Relaxed structures: amorphous Sn46Zn35W19 oxide

A learned potential made each cell by melting and quenching, and DFT then relaxed it at 0 K.

A cell of the glass, with its volume free (O65Sn16W7Zn12), relaxed in r2SCAN+rVV10:
100
Lattice="10.8791 0 0 0 10.8791 0 0 0 10.8791" pbc="T T T"
O 9.134 6.589 0.68
O 7.55 8.998 0.669
O 3.599 10.517 0.891
O 7.044 2.069 0.96
Zn 7.114 6.965 1.046
Sn 5.37 9.643 1.027
Sn 5.729 3.567 1.114
O 1.094 0.158 1.335
O 10.088 2.956 1.253
O 0.626 6.277 1.274
O 9.006 0.506 1.387
W 2.217 5.243 1.483
O 5.443 7.785 1.635
O 6.916 5.058 1.713
O 10.467 8.541 1.83
O 3.75 3.984 2.042
O 3.078 6.596 2.165
O 5.886 10.876 2.412
Sn 10.413 10.5 2.537
O 1.153 4.042 2.643
W 9.928 6.886 2.719
Zn 2.533 10.841 2.749
Sn 7.482 1.025 2.755
O 9.572 5.042 2.95
W 10.363 3.299 2.98
O 5.724 3.077 3.154
Zn 4.685 6.98 3.187
O 8.324 7.368 3.174
O 8.376 2.876 3.274
O 8.629 10.251 3.549
O 10.683 1.553 3.597
Sn 7.211 4.551 3.632
O 2.914 1.837 3.679
O 3.809 9.873 3.775
O 0.926 10.073 3.843
W 3.868 3.279 3.953
O 0.127 7.072 4.121
O 5.728 5.769 4.217
O 7.126 0.98 4.784
O 2.881 4.526 4.778
O 3.702 7.376 4.901
O 10.251 3.479 5.007
O 6.039 8.926 5.028
O 8.036 5.292 5.249
W 4.128 9.055 5.333
Sn 7.823 9.969 5.436
O 4.794 2.915 5.469
Zn 6.733 6.96 5.492
Zn 0.456 9.569 5.578
Sn 10.488 1.634 5.808
Zn 1.064 6.907 5.87
O 8.373 8.071 5.882
O 9.683 10.756 6.033
O 2.419 9.478 6.071
O 4.501 0.271 6.239
Sn 6.078 1.645 6.344
Sn 9.038 4.285 6.614
Zn 3.237 4.999 6.679
O 10.557 5.703 6.723
Zn 2.675 0.342 6.906
O 1.215 1.448 6.935
O 7.328 3.088 7
O 0.168 8.375 6.979
O 6.941 10.751 7.156
O 2.299 6.595 7.346
O 4.556 8.756 7.269
O 6.169 6.788 7.397
Sn 9.421 7.363 7.428
O 9.952 2.714 7.474
O 4.769 4.592 7.842
O 2.173 3.85 7.983
O 8.422 5.588 8.06
Sn 5.153 10.431 8.184
O 5.272 1.684 8.336
Zn 2.87 8.241 8.333
Zn 1.034 5.53 8.425
O 8.069 8.471 8.61
Sn 0.76 2.606 8.734
O 3.14 10.4 8.727
W 5.561 5.973 8.814
Zn 6.703 2.931 8.895
Zn 3.767 3.06 9.005
O 10.423 6.862 9.255
O 4.297 7.023 9.42
O 7.979 0.567 9.577
O 10.852 4.323 9.625
O 10.701 1.248 9.833
O 2.382 1.899 9.846
O 8.227 3.476 9.949
W 8.075 9.662 9.946
O 5.925 9.809 9.919
Sn 9.074 5.302 9.97
O 5.251 3.898 10.124
O 6.944 6.071 10.074
O 1.71 8.798 10.131
O 9.842 9.525 10.271
Sn 2.1 10.85 10.466
O 2.598 5.071 10.689
Sn 9.037 1.838 10.766
Sn 0.095 7.925 10.839

A cell of the glass, with its volume free (O62Sn16W6Zn12), relaxed in r2SCAN+rVV10:
96
Lattice="10.6323 0 0 0 10.6323 0 0 0 10.6323" pbc="T T T"
O 5.978 8.433 0.069
Sn 4.453 9.859 0.213
Sn 1.028 10.622 0.202
O 5.607 5.661 0.272
W 7.783 1.975 0.469
Zn 9.512 4.883 0.661
W 1.492 7.247 0.786
O 0.418 8.793 0.811
O 2.969 3.422 0.892
Sn 6.808 7.015 1.31
O 2.671 10.506 1.256
O 6.546 2.966 1.465
O 0.112 6.267 1.506
O 7.964 0.62 1.551
O 10.596 0.787 1.586
O 8.437 8.187 1.669
O 9.132 3.239 1.786
Zn 4.64 3.357 1.988
O 2.693 7.362 1.996
O 4.989 10.088 2.151
Zn 8.7 9.89 2.676
O 7.586 5.725 2.78
Sn 10.609 2.187 2.916
O 5.54 7.375 2.865
O 1.032 4.024 2.977
Zn 7.654 3.773 3.124
Zn 9.252 7.001 3.12
Sn 3.251 10.441 3.142
O 4.218 1.905 3.223
O 5.159 4.668 3.306
Zn 5.925 0.848 3.573
O 1.723 1.252 3.845
O 7.15 10.114 3.934
O 9.779 0.698 4.118
O 9.501 8.716 4.115
O 2.146 9.097 4.095
W 5.769 6.12 4.154
O 9.803 3.253 4.544
O 7.147 2.289 4.564
W 0.687 4.747 4.593
O 1.73 6.162 4.581
Zn 0.43 9.775 4.644
O 9.744 5.812 4.656
O 4.314 0.164 4.908
Sn 3.109 2.119 5
O 7.224 7.177 4.99
O 4.454 6.575 5.254
Zn 2.781 7.68 5.273
O 6.933 4.824 5.355
Sn 7.836 9.072 5.394
Sn 8.961 1.738 5.613
O 1.682 3.617 5.644
O 4.283 3.527 5.663
Sn 6.149 3.122 6.235
Sn 8.373 5.993 6.26
O 9.021 7.877 6.601
O 0.58 9.911 6.64
O 6.249 9.074 6.741
O 8.523 10.631 6.683
O 2.895 1.097 6.82
O 3.226 8.711 6.944
Sn 4.509 10.288 6.854
O 5.695 1.301 7.036
Zn 3.437 4.638 7.063
O 9.809 4.926 7.146
O 10.432 2.135 7.166
O 7.959 2.696 7.158
O 2.247 6.158 7.352
O 5.516 4.48 7.661
Sn 1.181 0.88 7.769
Sn 9.901 9.025 7.924
Zn 7.255 0.691 8.057
O 7.316 6.317 8.086
Sn 9.436 3.393 8.48
O 2.72 3.498 8.481
Zn 0.643 5.753 8.468
Sn 3.118 7.489 8.565
Sn 6.422 8.262 8.641
O 4.981 6.824 8.659
O 4.963 9.754 8.805
O 0.025 7.553 9.054
O 8.208 9.079 9.087
O 0.033 10.447 9.111
W 6.271 5.111 9.289
O 7.609 3.905 9.514
O 1.881 1.406 9.605
O 10.551 4.46 9.703
O 6.817 1.181 9.831
O 5.037 3.635 9.812
O 9.282 2.036 9.98
W 3.469 2.741 9.953
O 2.237 6.25 10.067
O 2.764 8.76 10.094
O 4.324 1.185 10.331
Zn 9.234 7.871 10.505
O 8.083 6.191 10.57

A cell of the glass, with its volume free (O65Sn16W7Zn12), relaxed in r2SCAN+rVV10:
100
Lattice="10.8677 0 0 0 10.8677 0 0 0 10.8677" pbc="T T T"
O 6.703 2.68 0.184
W 8.463 2.357 0.314
O 9.655 7.764 0.34
Zn 2.153 9.074 0.275
O 3.216 10.789 0.357
O 9.347 4.112 0.488
O 4.131 8.437 0.548
O 4.119 2.691 0.707
W 5.188 9.907 0.708
O 1.376 1.537 0.838
O 1.322 7.377 0.814
O 6.748 9.076 0.918
Zn 1.419 5.497 0.955
O 7.443 6.164 1.342
O 0.461 9.596 1.393
O 4.495 6.031 1.471
O 9.485 1.412 1.628
Zn 3.197 1.104 2.085
Sn 4.204 4.083 2.071
O 5.113 0.061 2.212
Zn 0.299 0.445 2.169
O 2.174 4.248 2.209
O 10.653 5.985 2.235
W 10.701 7.996 2.162
O 7.739 3.21 2.295
Sn 8.792 5.043 2.257
O 9.13 8.342 2.928
O 3.58 7.902 3.121
O 10.187 3.616 3.181
O 2.058 0.12 3.417
O 4.219 2.396 3.357
W 4.953 6.802 3.367
Sn 8.899 2.097 3.477
O 5.283 4.944 3.541
O 6.356 7.825 3.53
O 0.878 8.017 3.598
Zn 5.838 0.92 3.797
Sn 1.051 4.337 3.84
O 7.707 0.548 4.145
O 10.336 0.666 4.12
O 8.264 5.718 4.147
Zn 2.421 9.104 4.08
Zn 8.12 7.696 4.49
O 1.665 2.622 4.751
O 2.852 4.87 4.752
O 4.503 9.928 4.943
O 0.041 5.212 5.223
O 4.532 6.749 5.249
Sn 1.283 0.704 5.252
O 8.461 2.809 5.323
Sn 3.678 2.873 5.255
Sn 9.022 0.149 5.7
O 5.426 1.629 5.655
Sn 8.844 4.741 5.8
O 8.81 9.077 5.844
O 1.577 9.642 5.834
O 3.08 1.182 6.284
W 3.49 5.761 6.437
W 4.624 10.766 6.463
O 4.487 4.15 6.564
O 9.504 6.536 6.618
O 2.013 7.029 6.634
O 10.751 0.799 6.685
Zn 6.906 2.556 6.742
O 6.956 7.333 6.883
O 7.219 4.473 7.028
O 6.225 10.301 7.143
Sn 0.41 5.746 7.155
O 2.118 4.62 7.32
O 8.325 1.001 7.368
O 10.015 4.073 7.388
Sn 8.703 8.042 7.611
O 3.624 9.811 7.622
Sn 1.79 8.908 7.719
Zn 10.119 2.178 7.908
O 4.339 6.408 7.905
Sn 6.435 5.928 8.192
O 10.779 8.244 8.173
O 6.092 1.842 8.397
Sn 7.226 0.132 8.84
O 8.288 6.339 9.149
O 7.996 9.116 9.14
O 3.462 1.81 9.198
O 0.934 2.385 9.191
Zn 1.782 4.146 9.189
O 0.33 5.592 9.212
O 1.376 10.508 9.217
O 9 2.758 9.445
Zn 9.414 4.711 9.395
O 2.482 7.924 9.39
O 5.384 4.729 9.499
Sn 5.127 2.804 9.824
O 5.913 7.254 9.789
W 1.995 1.117 10.037
Zn 0.243 7.415 9.958
O 5.561 10.767 10.049
Sn 4.056 6.63 10.253
O 8.262 0.64 10.463
O 2.821 5.077 10.473
Sn 7.73 7.529 10.804

A cell of the glass, with its volume free (O66Sn16W7Zn13), relaxed in r2SCAN+rVV10:
102
Lattice="10.9692 0 0 0 10.9692 0 0 0 10.9692" pbc="T T T"
O 5.03 6.643 0.283
O 7.999 5.651 0.443
O 2.306 8.387 0.626
O 3.127 3.215 0.748
W 3.572 1.495 0.844
O 8.84 2.94 0.847
O 7.124 8.344 0.818
Zn 1.394 4.057 0.991
O 10.917 6.448 1
Sn 9.04 7.204 1.107
O 9.644 9.232 1.114
O 5.267 1.295 1.329
W 9.313 1.341 1.472
W 1.635 6.969 1.464
O 7.878 0.364 1.734
Zn 7.674 4.312 1.832
O 10.952 0.602 2.017
Zn 5.049 6.047 2.18
O 2.765 1.08 2.383
O 2.986 5.979 2.377
O 5.936 4.4 2.588
Zn 8.379 9.447 2.749
O 0.99 4.27 2.901
O 0.903 7.828 2.904
Zn 6.088 0.681 2.989
O 9.076 4.795 3.027
O 8.733 7.555 3.04
O 3.618 8.639 3.194
O 9.38 1.982 3.301
O 6.543 9.719 3.288
O 5.759 7.236 3.548
Sn 10.945 0.373 4.044
O 3.849 2.939 3.964
Sn 10.304 3.706 4.07
Sn 2.61 4.665 4.057
W 5.181 8.822 4.179
O 1.725 10.423 4.181
O 6.616 2.032 4.319
O 9.183 10.426 4.324
O 4.745 10.865 4.302
Sn 3.176 1.026 4.379
Zn 8.587 6.191 4.367
O 0.809 2.199 4.517
Sn 5.761 3.815 4.513
Sn 1.979 8.399 4.497
O 4.365 5.259 4.963
O 1.986 6.406 4.989
Zn 8.215 1.373 5.095
O 7.23 4.994 5.327
O 10.238 5.269 5.466
O 3.609 8.725 5.589
O 9.321 2.827 5.762
O 5.954 8.554 5.914
Zn 9 9.331 5.901
O 2.153 3.938 5.966
O 0 0.361 6.15
O 0.617 8.512 6.076
O 8.423 7.536 6.236
O 2.861 1.168 6.316
Zn 6.559 6.501 6.321
Zn 0.67 6.464 6.478
Sn 1.175 2.127 6.583
O 7.815 10.959 6.584
Sn 3.547 5.101 6.901
O 5.027 3.56 6.999
Sn 9.308 4.355 7.095
O 4.907 6.529 7.339
Sn 4.385 8.499 7.378
Sn 0.726 9.985 7.516
O 0.221 3.482 7.703
O 2.125 6.142 7.889
O 7.827 5.521 8.025
O 10.385 6.02 8.047
O 9.699 9.32 7.96
O 2.721 9.721 7.961
O 5.365 10.222 8.006
W 6.899 0.132 8.107
O 6.522 1.861 8.198
Sn 8.809 7.322 8.2
O 0.831 1.017 8.405
O 8.868 3.183 8.795
W 5.075 3.125 8.866
O 3.698 4.365 8.98
O 6.707 7.98 9.028
Zn 0.894 5.268 9.201
Sn 10.588 2.307 9.339
O 3.962 7.963 9.326
O 7.853 10.551 9.513
O 0.742 9.435 9.554
O 4.317 1.765 9.71
Zn 8.007 4.589 9.858
Zn 3.596 6.105 9.853
O 6.186 3.868 10
Sn 2.777 9.55 9.998
O 9.287 7.745 10.059
Sn 9.794 9.718 10.153
O 0.386 3.734 10.406
O 9.924 0.814 10.599
W 5.825 8.181 10.609
O 2.52 0.338 10.828
O 4.842 9.681 10.842
O 2.018 5.784 10.893

A cell of the glass, with its volume free (O62Sn16W6Zn12), relaxed in r2SCAN+rVV10:
96
Lattice="10.8301 0 0 0 10.8301 0 0 0 10.8301" pbc="T T T"
O 6.72 10.574 0.015
O 1.837 0.956 0.131
Zn 5.043 3.232 0.273
O 9.597 2.274 0.414
Zn 2.075 4.236 0.467
O 1.684 6.22 0.481
O 5.857 5.002 0.584
O 8.431 5.461 0.67
Sn 10.454 5.819 0.715
O 9.551 10.305 0.809
Sn 2.869 7.762 0.889
O 3.884 9.575 1.164
O 3.526 3.521 1.398
Zn 7.836 0.275 1.502
O 0.447 4.213 1.628
O 1.453 9.068 1.726
Sn 2.422 0.051 1.848
O 6.279 8.227 1.759
Sn 10.302 8.783 1.807
Sn 7.184 4.58 2.026
O 6.112 2.82 2.25
Sn 10.149 2.755 2.324
O 3.927 6.857 2.425
O 10.08 6.925 2.461
O 0.69 0.889 2.567
Zn 3.987 4.911 2.579
O 6.203 0.181 2.745
O 8.851 1.241 2.843
O 8.692 4.026 3.132
O 3.619 0.949 3.16
O 5.951 5.527 3.283
W 5.76 7.424 3.275
W 5.344 1.551 3.391
O 9.82 9.394 3.679
O 7.363 7.612 3.985
Sn 10.22 0.515 4.168
O 3.946 3.545 4.162
O 10.625 2.772 4.297
Zn 9.33 7.335 4.283
O 4.828 8.392 4.48
O 2.226 8.655 4.691
O 5.925 1.571 5.044
Sn 9.122 3.734 5.28
O 6.859 10.072 5.309
O 8.664 5.785 5.371
O 2.649 6.012 5.428
O 8.735 1.511 5.47
O 0.114 7.195 5.503
O 0.641 0.394 5.668
W 3.721 4.271 5.796
O 5.009 5.612 5.814
W 1.818 7.546 5.928
O 7.31 3.686 6.117
Sn 5.455 8.932 6.315
W 7.53 0.494 6.426
O 2.117 3.841 6.607
Sn 6.878 5.561 6.601
O 4.014 10.322 6.696
O 6.737 7.533 6.777
O 4.628 3.198 6.854
O 10.208 4.232 6.971
Zn 9.736 6.22 7.037
O 8.993 10.487 7.134
O 3.708 7.948 7.308
O 1.394 9.04 7.283
Sn 0.08 0.269 7.497
O 6.904 1.553 7.743
O 6.571 9.923 7.799
O 9.663 7.939 7.883
O 1.303 6.466 7.953
O 2.14 0.515 8.243
Sn 0.971 4.444 8.163
O 8.153 5.733 8.179
Zn 7.86 8.406 8.249
W 3.067 9.757 8.167
Zn 5.915 3.207 8.311
O 5.549 5.305 8.458
Zn 4.254 6.664 8.65
O 10.508 1.845 8.753
Sn 0.406 8.064 9.026
Zn 6.046 0.535 9.224
O 10.726 10.086 9.218
O 4.443 9.938 9.335
O 2.262 3.69 9.448
Zn 2.918 1.901 9.475
Zn 9.195 3.316 9.453
O 4.821 2.034 9.652
O 7.33 3.558 9.658
O 10.486 4.819 9.713
O 2.236 8.673 9.669
Sn 7.078 5.624 9.86
O 6.961 7.7 9.863
Sn 10.684 0.759 10.546
O 4.379 7.327 10.456
O 10.315 7.713 10.792
Sn 5.624 8.91 10.824

A cell of the glass, with its volume free (O65Sn16W7Zn12), relaxed in r2SCAN+rVV10:
100
Lattice="10.8615 0 0 0 10.8615 0 0 0 10.8615" pbc="T T T"
O 0.902 2.297 0.216
O 4.872 5.878 0.203
O 0.664 8.027 0.243
O 3.614 8.699 0.399
O 8.868 9.206 0.428
Sn 6.856 9.668 0.54
O 9.299 0.803 0.586
W 8.577 2.421 0.746
O 6.359 7.768 0.841
Zn 0.203 4.032 0.905
O 7.153 4.938 1.191
O 5.469 0.106 1.288
O 2.442 6.409 1.342
Zn 3.59 10.389 1.329
Zn 4.407 7.245 1.591
Zn 3.844 2.699 1.738
O 10.673 5.689 1.844
W 0.779 7.118 2.025
O 0.691 10.582 1.96
Sn 1.173 1.644 2.097
Sn 9.661 10.141 2.133
O 2.133 3.612 2.166
O 10.195 2.613 2.283
O 7.678 2.571 2.404
O 7.634 10.274 2.392
O 3.085 0.932 2.521
O 10.305 8.249 2.571
Sn 6.297 0.917 2.936
O 5.267 2.664 2.976
O 4.087 8.521 3.001
Sn 6.628 4.251 3.101
O 4.999 5.498 3.063
O 8.464 5.127 3.686
O 1.618 7.173 3.659
O 9.613 0.059 4.073
Zn 1.954 3.774 4.075
O 1.17 1.883 4.203
Zn 10.021 2.043 4.18
O 5.535 10.353 4.336
O 0.321 4.715 4.404
Zn 2.588 0.559 4.504
O 7.253 1.416 4.661
W 4.592 8.819 4.676
O 5.766 7.452 4.783
O 6.286 4.247 5.15
W 9.573 5.005 5.094
Sn 4.715 5.612 5.064
O 2.791 9.488 5.099
O 3.291 4.178 5.407
O 10.313 6.799 5.471
Sn 8.176 10.691 5.459
O 9.369 3.238 5.579
Sn 1.415 7.715 5.555
O 3.959 1.315 5.713
O 3.503 7.255 5.686
Zn 5.868 1.63 5.969
O 7.742 8.859 5.992
O 0.234 9.027 6.537
O 8.373 5.622 6.581
O 1.673 0.308 6.66
Zn 9.097 7.598 6.706
O 9.593 0.493 6.773
O 1.676 6.168 6.845
O 4.968 9.129 6.837
Sn 3.529 2.866 6.95
O 5.19 5.721 7.046
O 6.895 0.296 7.094
Sn 6.869 4.44 7.283
Zn 3.576 10.527 7.252
O 5.471 2.942 7.434
W 0.231 10.652 7.512
O 10.646 4.385 7.621
Zn 9.801 2.662 7.787
O 7.963 2.876 7.938
Sn 4.217 7.318 7.886
Sn 6.784 9.247 7.897
O 2.221 3.648 8.243
O 2.834 8.812 8.24
O 3.504 1.316 8.31
O 8.713 8.659 8.319
W 1.027 5.411 8.355
O 0.334 1.431 8.536
O 10.823 6.845 8.735
Zn 6.851 1.503 8.798
O 5.933 7.675 8.916
O 2.956 6.176 9.049
O 0.301 9.673 9.148
O 6.688 5.026 9.259
Sn 2.157 1.944 9.639
O 6.647 10.413 9.568
Sn 9.794 8.139 9.903
Sn 2.114 9.12 10.08
O 1.134 4.921 10.209
O 8.467 6.688 10.401
O 2.492 0.146 10.532
O 7.102 2.159 10.63
O 3.6 3.155 10.689
O 9.406 3.677 10.674
W 6.779 6.087 10.701
Sn 3.078 5.086 10.788
